Relaxed crystal structures

Sc2Fe2Si2C (C2/m), relaxed in r2SCAN:
{"group": "C2/m", "cell": {"a": 10.133, "b": 3.769, "c": 6.374, "beta": 128.73}, "sites": [["Sc", "4i", 0.4417, 0, 0.7115], ["Fe", "4i", 0.2043, 0, 0.1008], ["Si", "4i", 0.1544, 0, 0.7002], ["C", "2a", 0, 0, 0]]}

Sc2CuAuSi2 (P3m1), relaxed in r2SCAN:
{"group": "P3m1", "cell": {"a": 4.147, "c": 6.723}, "sites": [["Sc", "1a", 0, 0, 0], ["Sc", "1a", 0, 0, 0.5155], ["Au", "1b", "1/3", "2/3", 0.2976], ["Cu", "1b", "1/3", "2/3", 0.7187], ["Si", "1c", "2/3", "1/3", 0.2107], ["Si", "1c", "2/3", "1/3", 0.7871]]}

ScCuSi (P-6m2), relaxed in r2SCAN:
{"group": "P-6m2", "cell": {"a": 4.041, "c": 6.614}, "sites": [["Sc", "1a", 0, 0, 0], ["Sc", "1b", 0, 0, 0.5], ["Cu", "2h", "1/3", "2/3", 0.2869], ["Si", "2i", "2/3", "1/3", 0.2298]]}

LuScCu2Si2 (P-6m2), relaxed in r2SCAN:
{"group": "P-6m2", "cell": {"a": 4.057, "c": 6.857}, "sites": [["Sc", "1a", 0, 0, 0], ["Lu", "1b", 0, 0, 0.5], ["Cu", "2h", "1/3", "2/3", 0.2095], ["Si", "2i", "2/3", "1/3", 0.2518]]}

LuScAg2Si2 (P-6m2), relaxed in r2SCAN:
{"group": "P-6m2", "cell": {"a": 4.313, "c": 6.928}, "sites": [["Sc", "1a", 0, 0, 0], ["Lu", "1b", 0, 0, 0.5], ["Ag", "2h", "1/3", "2/3", 0.2817], ["Si", "2i", "2/3", "1/3", 0.1924]]}

Sc3Cu2AuSi3 (P-62m), relaxed in r2SCAN:
{"group": "P-62m", "cell": {"a": 7.107, "c": 6.716}, "sites": [["Sc", "3f", 0.6695, 0, 0], ["Sc", "3g", 0.6574, 0, 0.5], ["Au", "2e", 0, 0, 0.2827], ["Cu", "4h", "1/3", "2/3", 0.2884], ["Si", "6i", 0.3455, 0, 0.2217]]}
